Relaxed point defects in Sc2BeS4 (Pnma)

Each is one defect in a periodic cell, named by the atoms that it adds and removes. Nearby atoms may have rearranged, and its site needn't be the most stable one. Unless it was free, the lattice is the bulk crystal's, which may come from another functional.

One S vacancy (Be16S63Sc32, charge +2), loosely relaxed in r2SCAN:
111
Lattice="0 -7.3674 -11.7348 0 7.3674 -11.7348 12.6595 -7.3674 0" pbc="T T T"
Be 11.561 -5.554 -21.095
Sc 6.342 -3.686 -20.544
Be 1.131 -1.86 -20.02
S 11.826 -9.211 -19.196
S 2.133 -0.155 -19.178
S 5.197 -5.516 -19.141
S 2.101 -3.523 -19.122
S 8.41 -7.537 -19.032
S 11.537 -5.516 -19.014
S 8.424 -3.561 -19.046
S 5.503 -1.809 -19.011
Be 7.471 -1.899 -18.144
Sc 9.351 -5.554 -17.627
Sc 0.009 -3.67 -17.621
Sc 12.592 -3.665 -17.553
Sc 3.313 -1.858 -17.595
Sc 0 -0.004 -17.632
Be 5.218 -5.512 -17.058
S 7.185 -5.526 -16.232
S 4.238 -3.835 -16.182
S 1.143 -1.829 -16.219
S 4.259 0.126 -16.199
S 10.578 -7.239 -16.114
S 10.538 -3.856 -16.077
S 7.458 -1.85 -16.072
S 0.837 1.836 -16.08
Be 11.533 -5.551 -15.232
Sc 9.637 -9.219 -14.678
Sc 6.356 -7.363 -14.684
Sc 2.987 -5.502 -14.657
Sc 6.329 -3.686 -14.692
Sc 9.63 -1.841 -14.672
Sc 6.335 -0.002 -14.664
Sc 3.023 1.777 -14.717
Be 1.111 -1.838 -14.127
S 11.809 -9.211 -13.286
S 5.178 -5.541 -13.272
S 11.788 -1.828 -13.263
S 5.174 1.834 -13.274
S 1.954 3.73 -13.333
S 8.406 -10.903 -13.153
S 2.143 -7.567 -13.217
S 8.411 -7.529 -13.163
S 2.094 -3.52 -13.242
S 8.398 -3.542 -13.154
S 2.076 -0.154 -13.246
S 8.409 -0.16 -13.156
S 11.554 -12.903 -13.128
S 5.469 -9.18 -13.091
S 11.504 -5.538 -13.142
S 5.47 -1.858 -13.113
Be 7.451 -9.215 -12.279
Be 7.438 -1.845 -12.285
Sc 3.218 5.224 -11.937
Sc 9.345 -5.545 -11.769
Sc 9.357 1.824 -11.762
Sc 0.031 -7.379 -11.739
Sc 12.65 -7.366 -11.732
Sc 0.011 -3.68 -11.749
Sc 12.576 -3.7 -11.703
Sc 3.293 -1.809 -11.732
Be 5.47 -5 -11.381
Be 5.22 1.829 -11.186
S 7.116 -5.563 -10.361
S 7.185 1.839 -10.356
S 1.208 5.509 -10.374
S 4.19 -3.887 -10.295
S 1.131 -1.835 -10.324
S 4.234 0.155 -10.307
S 4.245 3.526 -10.315
S 10.59 -11.233 -10.242
S 7.438 -9.166 -10.183
S 10.552 -7.226 -10.228
S 0.895 -5.537 -10.186
S 10.525 -3.86 -10.218
S 7.431 -1.87 -10.198
S 10.594 0.136 -10.24
S 0.831 1.844 -10.177
Be 11.524 -5.541 -9.346
Sc 9.689 -9.278 -8.85
Sc 9.629 -1.838 -8.821
Sc 6.325 0.003 -8.804
Sc 3.008 1.836 -8.783
Sc 6.313 -3.673 -8.744
Sc 6.588 -7.357 -8.611
Sc 2.87 -5.348 -8.607
Be 1.087 -1.765 -8.247
S 5.155 -5.587 -7.455
S 11.799 -9.188 -7.41
S 11.519 -5.514 -7.262
S 2.054 -3.453 -7.322
S 8.401 -3.543 -7.292
S 2.088 -0.13 -7.348
S 8.542 -7.575 -7.218
S 5.454 -1.839 -7.241
Be 7.432 -1.849 -6.419
Sc 12.647 -7.345 -5.854
Sc 9.38 -5.483 -5.824
Sc 3.317 -1.788 -5.781
Be 5.206 -5.543 -5.336
S 7.168 -5.529 -4.5
S 4.237 -3.853 -4.458
S 1.109 -1.82 -4.449
S 4.246 0.179 -4.419
S 10.575 -7.2 -4.33
S 10.597 -3.819 -4.347
S 7.449 -1.847 -4.332
S 0.859 1.86 -4.314
Be 11.558 -5.517 -3.473
Sc 6.323 -3.694 -2.927
Be 1.07 -1.831 -2.383

One Be vacancy (Be15S64Sc32, charge -2), loosely relaxed in r2SCAN:
111
Lattice="0 -7.3674 -11.7348 0 7.3674 -11.7348 12.6595 -7.3674 0" pbc="T T T"
Be 11.546 -5.527 -21.1
Sc 6.326 -3.671 -20.534
Be 1.107 -1.823 -19.977
S 11.798 -9.211 -19.14
S 5.201 -5.526 -19.136
S 2.078 -3.526 -19.121
S 2.066 -0.136 -19.102
S 8.422 -7.52 -19.035
S 11.529 -5.526 -19.011
S 8.422 -3.533 -19.036
S 5.496 -1.834 -18.983
Be 7.449 -1.845 -18.15
Sc 9.347 -5.527 -17.622
Sc 3.313 -1.831 -17.62
Sc 0.006 0.001 -17.602
Be 5.212 -5.526 -17.051
S 7.188 -5.527 -16.241
S 4.24 -3.825 -16.204
S 1.136 -1.842 -16.199
S 4.234 0.157 -16.179
S 10.568 -7.212 -16.097
S 10.569 -3.842 -16.098
S 7.45 -1.859 -16.066
S 0.848 1.841 -16.041
Be 11.539 -5.526 -15.213
Sc 9.621 -9.201 -14.685
Sc 9.62 -1.855 -14.686
Sc 6.322 -0.009 -14.676
Sc 6.291 -7.312 -14.634
Sc 3.114 -5.521 -14.623
Sc 6.291 -3.741 -14.633
Sc 3.014 1.84 -14.63
Be 1.127 -1.843 -14.109
S 11.807 -9.21 -13.297
S 5.201 -5.529 -13.275
S 11.807 -1.843 -13.297
S 5.204 1.842 -13.267
S 8.415 -10.904 -13.173
S 2.085 -7.521 -13.243
S 8.424 -7.526 -13.163
S 2.082 -3.53 -13.241
S 8.422 -3.526 -13.165
S 2.098 -0.159 -13.236
S 8.416 -0.149 -13.174
S 2.095 3.839 -13.237
S 11.52 -12.895 -13.148
S 5.473 -9.22 -13.124
S 11.514 -5.528 -13.134
S 5.472 -1.831 -13.125
Be 7.438 -9.206 -12.304
Be 7.438 -1.847 -12.305
Sc 0.006 0.004 -11.754
Sc 0.005 3.676 -11.755
Sc 3.325 -9.155 -11.66
Sc 9.303 -5.523 -11.69
Sc 0.005 -3.686 -11.744
Sc 3.326 -1.903 -11.659
Sc 9.351 1.84 -11.749
Be 5.216 1.841 -11.179
S 7.184 1.84 -10.35
S 1.094 -1.836 -10.329
S 4.244 0.161 -10.307
S 4.246 3.519 -10.306
S 1.093 5.518 -10.329
S 10.57 -11.207 -10.233
S 7.471 -9.224 -10.219
S 4.184 -7.351 -10.202
S 10.601 -7.226 -10.226
S 0.846 -5.527 -10.194
S 7.328 -5.526 -10.249
S 10.604 -3.827 -10.226
S 4.186 -3.704 -10.202
S 7.47 -1.827 -10.219
S 10.568 0.152 -10.231
S 0.864 1.841 -10.192
Be 11.556 -5.527 -9.363
Sc 6.311 -7.328 -8.886
Sc 3.093 -5.526 -8.887
Sc 6.312 -3.724 -8.886
Sc 9.63 -9.192 -8.816
Sc 9.628 -1.866 -8.815
Sc 6.325 -0.013 -8.799
Sc 3.03 1.841 -8.791
Be 1.108 -1.863 -8.243
S 11.799 -9.209 -7.405
S 5.202 -5.526 -7.407
S 2.064 -3.55 -7.367
S 2.08 -0.16 -7.387
S 8.415 -7.535 -7.288
S 11.535 -5.528 -7.276
S 8.413 -3.52 -7.288
S 5.496 -1.851 -7.249
Be 7.449 -1.842 -6.416
Sc 9.339 -5.526 -5.908
Sc 0.006 -3.684 -5.867
Sc 3.315 -1.859 -5.887
Sc 0.006 0.007 -5.856
Sc 0.004 3.675 -5.856
Be 5.209 -5.527 -5.325
S 7.179 -5.527 -4.491
S 1.139 -1.842 -4.465
S 4.235 0.141 -4.47
S 10.567 -7.213 -4.367
S 4.235 -3.844 -4.443
S 10.567 -3.841 -4.368
S 7.453 -1.825 -4.332
S 0.864 1.841 -4.311
Be 11.549 -5.527 -3.502
Sc 6.323 -3.673 -2.943
Be 1.128 -1.842 -2.375
Sc 0.005 0.001 -0.009

One Be vacancy (Be15S64Sc32, charge -1, atomic moments summing to 0.7 μB), loosely relaxed in r2SCAN:
111
Lattice="0 -7.3674 -11.7348 0 7.3674 -11.7348 12.6595 -7.3674 0" pbc="T T T"
Be 11.544 -5.527 -21.102
Sc 6.327 -3.678 -20.535
Be 1.112 -1.834 -19.98
S 11.802 -9.21 -19.146
S 5.199 -5.526 -19.138
S 2.081 -3.529 -19.117
S 2.083 -0.15 -19.117
S 8.423 -7.518 -19.035
S 11.537 -5.527 -19.013
S 8.422 -3.534 -19.036
S 5.494 -1.847 -18.972
Be 7.451 -1.848 -18.146
Sc 9.35 -5.526 -17.628
Sc 0.003 -3.69 -17.592
Sc 3.315 -1.843 -17.606
Sc 0.002 -0.003 -17.603
Be 5.217 -5.526 -17.052
S 7.189 -5.527 -16.234
S 4.244 -3.826 -16.204
S 1.138 -1.839 -16.204
S 4.235 0.153 -16.177
S 10.57 -7.214 -16.104
S 10.571 -3.839 -16.106
S 7.447 -1.862 -16.062
S 0.852 1.841 -16.053
Be 11.537 -5.526 -15.227
Sc 9.623 -9.204 -14.685
Sc 9.622 -1.851 -14.687
Sc 6.325 -0.007 -14.673
Sc 6.291 -7.311 -14.631
Sc 3.109 -5.521 -14.628
Sc 6.29 -3.741 -14.632
Sc 3.021 1.841 -14.641
Be 1.125 -1.84 -14.112
S 11.807 -9.208 -13.298
S 5.193 -5.527 -13.258
S 11.807 -1.846 -13.298
S 5.201 1.842 -13.267
S 8.415 -10.901 -13.171
S 2.089 -7.528 -13.245
S 8.424 -7.524 -13.161
S 2.086 -3.524 -13.243
S 8.421 -3.528 -13.164
S 8.417 -0.152 -13.171
S 2.087 -0.149 -13.242
S 2.087 3.83 -13.242
S 11.523 -12.895 -13.149
S 5.477 -9.214 -13.116
S 11.527 -5.528 -13.145
S 5.476 -1.837 -13.116
Be 7.442 -9.205 -12.299
Be 7.442 -1.847 -12.299
Sc 0.004 0 -11.754
Sc 9.35 1.841 -11.754
Sc 0.005 3.68 -11.754
Sc 3.32 -9.189 -11.694
Sc 9.328 -5.521 -11.732
Sc -0.001 -3.686 -11.75
Sc 3.318 -1.867 -11.694
Be 5.215 1.84 -11.179
S 7.183 1.84 -10.351
S 7.289 -5.525 -10.253
S 1.106 -1.843 -10.33
S 4.241 0.16 -10.308
S 4.243 3.519 -10.306
S 1.105 5.524 -10.331
S 10.571 -11.207 -10.236
S 7.466 -9.215 -10.212
S 4.196 -7.344 -10.214
S 10.579 -7.215 -10.228
S 0.85 -5.527 -10.195
S 10.583 -3.836 -10.227
S 4.197 -3.713 -10.211
S 7.466 -1.837 -10.212
S 10.57 0.153 -10.234
S 0.855 1.84 -10.195
Be 11.546 -5.526 -9.36
Sc 9.632 -9.205 -8.814
Sc 6.308 -7.356 -8.841
Sc 3.06 -5.533 -8.843
Sc 6.313 -3.697 -8.838
Sc 9.631 -1.85 -8.813
Sc 6.326 -0.006 -8.8
Sc 3.025 1.841 -8.787
Be 1.113 -1.852 -8.245
S 11.803 -9.21 -7.412
S 5.193 -5.526 -7.404
S 2.083 -3.537 -7.386
S 2.083 -0.157 -7.382
S 8.419 -7.535 -7.287
S 11.533 -5.527 -7.274
S 8.419 -3.519 -7.286
S 5.494 -1.838 -7.237
Be 7.451 -1.838 -6.411
Sc 9.347 -5.527 -5.895
Sc 0.002 -3.683 -5.87
Sc 3.315 -1.845 -5.871
Sc 0.004 0.005 -5.857
Be 5.208 -5.527 -5.32
S 7.176 -5.527 -4.492
S 1.138 -1.846 -4.469
S 4.241 0.142 -4.468
S 10.569 -7.215 -4.366
S 4.237 -3.839 -4.441
S 10.569 -3.839 -4.366
S 7.449 -1.822 -4.327
S 0.864 1.841 -4.31
Be 11.547 -5.527 -3.503
Sc 6.326 -3.676 -2.939
Be 1.126 -1.845 -2.377
Sc 0 -0.001 -0.014

One Sc vacancy (Be16S64Sc31, charge -3), loosely relaxed in r2SCAN:
111
Lattice="0 -7.3674 -11.7348 0 7.3674 -11.7348 12.6595 -7.3674 0" pbc="T T T"
Be 11.576 -5.525 -21.135
Sc 6.329 -3.669 -20.539
Be 1.125 -1.837 -19.941
S 11.788 -9.229 -19.149
S 5.204 -5.523 -19.13
S 2.067 -3.574 -19.097
S 2.095 -0.191 -19.121
S 8.418 -7.514 -19.033
S 11.53 -5.525 -19.024
S 8.416 -3.535 -19.033
S 5.477 -1.858 -18.972
Be 7.445 -1.842 -18.167
Sc 0.086 -0.002 -17.674
Sc 9.385 -5.523 -17.616
Sc 3.252 -1.792 -17.642
Be 5.204 -5.525 -17.038
S 7.187 -5.526 -16.228
S 4.237 -3.833 -16.181
S 1.115 -1.853 -16.184
S 4.26 0.158 -16.181
S 10.596 -7.217 -16.111
S 10.596 -3.832 -16.111
S 7.47 -1.842 -16.078
S 0.863 1.842 -16.063
Be 11.559 -5.524 -15.237
Sc 9.655 -9.196 -14.685
Sc 6.319 -7.367 -14.679
Sc 6.32 -3.684 -14.68
Sc 9.657 -1.858 -14.683
Sc 6.327 0.002 -14.674
Sc 3.019 1.842 -14.661
Sc 3.039 -5.525 -14.644
Be 1.112 -1.851 -14.101
S 11.803 -9.226 -13.271
S 5.213 -5.526 -13.267
S 11.804 -1.823 -13.27
S 5.199 1.843 -13.261
S 8.42 -10.888 -13.164
S 2.077 -7.51 -13.237
S 8.418 -7.519 -13.167
S 2.076 -3.54 -13.239
S 8.417 -3.531 -13.167
S 2.099 -0.163 -13.245
S 8.422 -0.162 -13.164
S 2.099 3.848 -13.244
S 11.515 -12.892 -13.139
S 5.482 -9.218 -13.14
S 11.529 -5.525 -13.147
S 5.483 -1.829 -13.14
Be 7.436 -9.205 -12.288
Be 7.437 -1.845 -12.288
Sc 0.022 -0.015 -11.753
Sc 9.351 1.842 -11.751
Sc 0.022 3.7 -11.751
Sc 3.338 -9.124 -11.659
Sc 0.021 -7.31 -11.66
Sc 9.343 -5.524 -11.736
Sc 0.023 -3.737 -11.66
Sc 3.338 -1.928 -11.661
Be 5.21 1.843 -11.174
Be 5.165 -5.526 -11.148
S 4.276 -7.256 -10.359
S 7.186 -5.526 -10.354
S 4.28 -3.795 -10.358
S 7.18 1.842 -10.354
S 1.124 -1.826 -10.313
S 4.242 0.155 -10.307
S 4.244 3.53 -10.306
S 1.124 5.515 -10.313
S 10.544 -11.203 -10.229
S 7.46 -9.205 -10.204
S 10.578 -7.212 -10.236
S 0.851 -5.525 -10.168
S 10.579 -3.838 -10.237
S 7.458 -1.842 -10.204
S 10.542 0.152 -10.227
S 0.856 1.843 -10.193
Be 11.55 -5.525 -9.369
Sc 9.619 -9.201 -8.821
Sc 6.222 -7.322 -8.799
Sc 6.225 -3.731 -8.799
Sc 9.617 -1.853 -8.822
Sc 6.326 -0.009 -8.803
Sc 3.027 1.843 -8.784
Be 1.125 -1.844 -8.206
S 11.788 -9.19 -7.413
S 5.273 -5.526 -7.377
S 2.09 -3.493 -7.386
S 2.07 -0.11 -7.36
S 8.42 -7.533 -7.304
S 11.519 -5.525 -7.279
S 8.42 -3.517 -7.304
S 5.477 -1.823 -7.238
Be 7.445 -1.84 -6.433
Sc 12.647 -7.362 -5.859
Sc 9.322 -5.525 -5.919
Sc 0.084 -3.681 -5.937
Sc 12.646 -3.688 -5.859
Sc 3.252 -1.898 -5.906
Be 5.259 -5.524 -5.351
S 10.555 -7.207 -4.364
S 7.22 -5.525 -4.445
S 4.26 -3.842 -4.443
S 10.556 -3.843 -4.365
S 1.115 -1.829 -4.448
S 4.236 0.149 -4.446
S 7.469 -1.839 -4.344
S 0.838 1.844 -4.298
Be 11.524 -5.525 -3.48
Sc 6.327 -3.682 -2.94
Be 1.113 -1.831 -2.365

One Sc vacancy (Be16S64Sc31, charge -2, atomic moments summing to 0.6 μB), loosely relaxed in r2SCAN:
111
Lattice="0 -7.3674 -11.7348 0 7.3674 -11.7348 12.6595 -7.3674 0" pbc="T T T"
Be 11.583 -5.525 -21.132
Sc 6.331 -3.676 -20.535
Be 1.131 -1.84 -19.937
S 11.795 -9.227 -19.151
S 5.201 -5.524 -19.131
S 2.066 -3.579 -19.097
S 2.109 -0.192 -19.122
S 8.417 -7.513 -19.029
S 11.537 -5.524 -19.023
S 8.416 -3.536 -19.031
S 5.477 -1.852 -18.978
Be 7.441 -1.848 -18.164
Sc 0.085 0 -17.672
Sc 9.394 -5.522 -17.618
Sc 3.248 -1.81 -17.641
Be 5.208 -5.525 -17.038
S 7.19 -5.525 -16.228
S 4.24 -3.835 -16.177
S 1.116 -1.851 -16.185
S 4.24 0.147 -16.17
S 10.596 -7.219 -16.113
S 10.597 -3.831 -16.113
S 7.461 -1.842 -16.073
S 0.865 1.842 -16.06
Be 11.556 -5.524 -15.241
Sc 9.658 -9.194 -14.687
Sc 6.321 -7.358 -14.682
Sc 3.03 -5.525 -14.652
Sc 6.321 -3.691 -14.682
Sc 9.66 -1.861 -14.685
Sc 6.322 -0.005 -14.667
Sc 3.009 1.842 -14.657
Be 1.106 -1.853 -14.102
S 11.801 -9.227 -13.269
S 5.199 -5.524 -13.254
S 11.802 -1.823 -13.267
S 5.197 1.843 -13.263
S 8.414 -10.894 -13.174
S 2.083 -7.515 -13.236
S 8.418 -7.518 -13.17
S 2.081 -3.536 -13.238
S 8.416 -3.533 -13.169
S 2.086 -0.158 -13.247
S 8.416 -0.156 -13.174
S 2.085 3.842 -13.246
S 11.514 -12.892 -13.14
S 5.476 -9.2 -13.12
S 11.533 -5.525 -13.148
S 5.476 -1.846 -13.121
Be 7.443 -9.205 -12.296
Be 7.443 -1.845 -12.296
Sc 9.355 -5.525 -11.751
Sc 9.354 1.842 -11.751
Sc 3.302 -9.176 -11.688
Sc 0.021 -7.31 -11.667
Sc 0.022 -3.737 -11.667
Sc 3.303 -1.88 -11.689
Sc 0.009 -0.012 -11.748
Sc 0.01 3.698 -11.746
Be 5.213 1.843 -11.174
Be 5.175 -5.525 -11.139
S 7.178 1.843 -10.351
S 4.294 -7.262 -10.344
S 7.185 -5.525 -10.34
S 4.293 -3.79 -10.341
S 1.126 -1.829 -10.313
S 4.243 0.155 -10.307
S 4.245 3.529 -10.306
S 1.125 5.517 -10.312
S 10.55 -11.206 -10.226
S 7.476 -9.222 -10.212
S 10.571 -7.211 -10.234
S 0.861 -5.524 -10.175
S 10.573 -3.839 -10.234
S 7.475 -1.827 -10.212
S 10.549 0.156 -10.225
S 0.852 1.843 -10.194
Be 11.547 -5.525 -9.368
Sc 9.632 -9.208 -8.818
Sc 6.274 -7.371 -8.818
Sc 6.275 -3.679 -8.819
Sc 9.63 -1.843 -8.817
Sc 6.33 -0.004 -8.8
Sc 3.019 1.843 -8.788
Be 1.131 -1.841 -8.202
S 11.795 -9.191 -7.416
S 5.326 -5.525 -7.377
S 2.105 -3.492 -7.388
S 2.068 -0.104 -7.362
S 8.417 -7.533 -7.297
S 11.523 -5.526 -7.276
S 8.415 -3.517 -7.297
S 5.477 -1.829 -7.244
Be 7.44 -1.834 -6.43
Sc 12.648 -7.368 -5.856
Sc 9.342 -5.525 -5.912
Sc 0.084 -3.68 -5.935
Sc 12.646 -3.683 -5.855
Sc 3.246 -1.878 -5.905
Be 5.19 -5.525 -5.321
S 7.176 -5.524 -4.489
S 10.552 -7.208 -4.365
S 4.241 -3.83 -4.433
S 10.552 -3.843 -4.365
S 1.116 -1.829 -4.449
S 4.238 0.15 -4.445
S 7.46 -1.839 -4.338
S 0.834 1.842 -4.299
Be 11.521 -5.525 -3.481
Sc 6.322 -3.677 -2.932
Be 1.106 -1.83 -2.366

One interstitial S atom (Be16S65Sc32, charge -2), loosely relaxed in r2SCAN:
113
Lattice="0 -7.3674 -11.7348 0 7.3674 -11.7348 12.6595 -7.3674 0" pbc="T T T"
Be 11.542 -5.532 -21.094
Sc 6.334 -3.683 -20.529
Be 1.218 -1.841 -19.968
S 11.884 -9.209 -19.166
S 5.25 -5.604 -19.208
S 2.144 -3.526 -19.086
S 2.149 -0.159 -19.084
S 8.416 -7.509 -19.008
S 11.509 -5.526 -19.014
S 8.419 -3.528 -19.036
S 5.459 -1.842 -18.976
Be 7.423 -1.842 -18.163
Sc 9.327 -5.526 -17.582
Sc 0.051 0.021 -17.642
Sc 3.387 -1.847 -17.28
Be 5.283 -5.759 -17.134
S 4.18 -4.189 -16.435
S 4.18 0.502 -16.437
S 7.174 -5.498 -16.203
S 1.028 -1.842 -16.19
S 10.593 -7.209 -16.102
S 10.581 -3.823 -16.12
S 7.444 -1.842 -16.084
S 0.84 1.879 -16.079
Be 11.543 -5.507 -15.233
S 4.153 -1.842 -14.78
Sc 9.646 -9.211 -14.708
Sc 6.37 -7.336 -14.659
Sc 3.016 -5.593 -14.715
Sc 6.045 -3.533 -14.678
Sc 9.606 -1.845 -14.697
Sc 6.045 -0.152 -14.678
Sc 3.017 1.911 -14.714
Be 1.016 -1.842 -14.12
S 2.088 -7.537 -13.254
S 5.15 -5.519 -13.282
S 1.952 -3.611 -13.299
S 11.812 -1.842 -13.292
S 1.952 -0.072 -13.3
S 5.152 1.834 -13.281
S 2.087 3.854 -13.253
S 8.44 -10.895 -13.163
S 11.747 -9.209 -13.235
S 8.443 -7.525 -13.163
S 8.488 -3.566 -13.217
S 8.49 -0.119 -13.217
S 11.55 -12.896 -13.143
S 5.506 -9.208 -13.117
S 11.551 -5.522 -13.143
S 5.902 -1.841 -12.72
Be 7.461 -9.21 -12.294
Sc 3.448 -1.843 -12.17
Be 7.834 -1.843 -12.18
Sc 9.367 -5.486 -11.779
Sc 9.365 1.806 -11.778
Sc 12.657 -11.036 -11.699
Sc 3.332 -9.212 -11.734
Sc 12.657 -7.379 -11.7
Sc 0.005 3.692 -11.737
Sc 0.004 7.361 -11.738
Be 5.198 -5.5 -11.196
Be 5.199 1.816 -11.195
S 7.187 -5.539 -10.39
S 4.233 -3.815 -10.363
S 1.231 -1.839 -10.412
S 4.234 0.13 -10.364
S 7.188 1.855 -10.389
S 4.254 -7.217 -10.322
S 4.256 3.532 -10.319
S 1.163 5.528 -10.335
S 10.559 -11.217 -10.224
S 7.458 -9.209 -10.206
S 10.558 -7.2 -10.225
S 0.854 -5.534 -10.181
S 10.592 -3.824 -10.223
S 10.59 0.141 -10.223
S 0.855 1.851 -10.181
S 7.655 -1.843 -10.129
Be 11.542 -5.519 -9.36
Sc 6.344 -3.661 -8.895
Sc 6.346 -0.025 -8.896
Sc 9.633 -9.209 -8.831
Sc 6.333 -7.368 -8.795
Sc 3.041 -5.524 -8.815
Sc 3.043 1.838 -8.814
Sc 9.701 -1.843 -8.706
Be 1.16 -1.842 -8.33
S 11.832 -9.21 -7.49
S 5.248 -5.45 -7.473
S 2.088 -3.541 -7.409
S 2.09 -0.146 -7.407
S 8.42 -7.521 -7.298
S 11.51 -5.528 -7.28
S 8.413 -3.541 -7.275
S 5.49 -1.841 -7.305
Be 7.438 -1.842 -6.43
Sc 12.647 -11.043 -5.907
Sc 12.647 -7.377 -5.905
Sc 3.306 -1.848 -5.908
Sc 0.048 3.664 -5.908
Sc 9.328 -5.516 -5.846
Be 5.281 -5.293 -5.4
S 7.173 -5.554 -4.468
S 1.121 -1.842 -4.493
S 10.578 -7.227 -4.384
S 10.596 -3.84 -4.367
S 4.298 -3.686 -4.425
S 4.295 0.001 -4.428
S 7.474 -1.842 -4.341
S 0.839 1.807 -4.345
Be 11.543 -5.543 -3.498
Sc 6.369 -3.714 -2.923
Be 1.104 -1.842 -2.398

One interstitial S atom (Be16S65Sc32, charge -1, atomic moments summing to 0.7 μB), relaxed in r2SCAN:
113
Lattice="0 -7.3674 -11.7348 0 7.3674 -11.7348 12.6595 -7.3674 0" pbc="T T T"
Be 11.542 -5.536 -21.098
Sc 6.337 -3.684 -20.548
Be 1.178 -1.841 -19.984
S 11.858 -9.209 -19.158
S 5.24 -5.581 -19.202
S 2.131 -3.514 -19.098
S 2.134 -0.169 -19.097
S 8.416 -7.514 -19.031
S 11.518 -5.534 -19.018
S 8.415 -3.527 -19.039
S 5.465 -1.842 -18.993
Be 7.426 -1.843 -18.164
Sc 9.331 -5.531 -17.607
Sc 0.036 0.014 -17.627
Sc 3.369 -1.846 -17.419
Be 5.272 -5.699 -17.127
S 4.204 -4.095 -16.396
S 4.202 0.409 -16.396
S 7.18 -5.502 -16.209
S 1.097 -1.841 -16.19
S 10.587 -7.214 -16.11
S 10.581 -3.835 -16.129
S 7.452 -1.842 -16.078
S 0.844 1.868 -16.079
Be 11.544 -5.518 -15.239
Sc 9.641 -9.211 -14.708
Sc 6.36 -7.347 -14.673
Sc 3.016 -5.572 -14.713
Sc 6.154 -3.584 -14.655
Sc 9.639 -1.846 -14.738
Sc 6.15 -0.101 -14.658
Sc 3.015 1.891 -14.713
S 4.333 -1.851 -14.515
Be 1.038 -1.842 -14.111
S 11.758 -9.209 -13.252
S 2.091 -7.532 -13.262
S 5.158 -5.518 -13.282
S 1.965 -3.602 -13.278
S 11.813 -1.841 -13.304
S 1.97 -0.083 -13.28
S 5.157 1.836 -13.283
S 2.09 3.849 -13.262
S 11.537 -12.894 -13.151
S 8.431 -10.897 -13.172
S 8.434 -7.522 -13.171
S 11.54 -5.525 -13.152
S 8.491 -3.562 -13.232
S 8.498 -0.123 -13.233
S 5.497 -9.207 -13.126
S 5.823 -1.826 -12.656
Be 7.456 -9.21 -12.302
Be 7.884 -1.843 -12.235
Sc 3.355 -1.843 -11.982
Sc 9.368 -5.508 -11.776
Sc 9.364 1.826 -11.774
Sc 0.007 3.684 -11.751
Sc 12.643 -11.049 -11.713
Sc 3.323 -9.211 -11.741
Sc 12.646 -7.369 -11.715
Be 5.192 -5.509 -11.196
Be 5.191 1.825 -11.196
S 7.18 -5.529 -10.397
S 1.19 -1.84 -10.389
S 7.179 1.845 -10.397
S 4.248 -7.218 -10.323
S 4.222 -3.827 -10.342
S 4.22 0.144 -10.341
S 4.249 3.535 -10.322
S 1.147 5.528 -10.345
S 10.554 -11.219 -10.223
S 7.464 -9.209 -10.216
S 10.555 -7.199 -10.225
S 0.851 -5.535 -10.184
S 10.585 -3.826 -10.237
S 7.606 -1.843 -10.182
S 10.583 0.141 -10.236
S 0.852 1.851 -10.184
Be 11.542 -5.516 -9.363
Sc 6.339 -3.668 -8.876
Sc 6.34 -0.016 -8.877
Sc 9.632 -9.209 -8.827
Sc 6.337 -7.368 -8.813
Sc 3.033 -5.528 -8.809
Sc 9.692 -1.845 -8.751
Sc 3.033 1.845 -8.809
Be 1.146 -1.842 -8.306
S 11.825 -9.21 -7.473
S 5.239 -5.472 -7.466
S 2.088 -3.538 -7.404
S 2.09 -0.148 -7.403
S 8.416 -7.523 -7.301
S 11.517 -5.519 -7.282
S 8.413 -3.538 -7.295
S 5.488 -1.841 -7.305
Be 7.44 -1.842 -6.441
Sc 12.653 -11.049 -5.908
Sc 12.651 -7.371 -5.906
Sc 9.33 -5.516 -5.869
Sc 3.309 -1.846 -5.901
Sc 0.033 3.671 -5.893
Be 5.269 -5.353 -5.392
S 7.178 -5.548 -4.474
S 1.124 -1.842 -4.497
S 10.578 -7.217 -4.392
S 10.588 -3.836 -4.375
S 4.282 -3.731 -4.441
S 7.47 -1.841 -4.351
S 4.281 0.047 -4.442
S 0.844 1.817 -4.344
Be 11.543 -5.533 -3.504
Sc 6.359 -3.703 -2.938
Be 1.112 -1.842 -2.404
Sc 0.005 0.002 -0.016
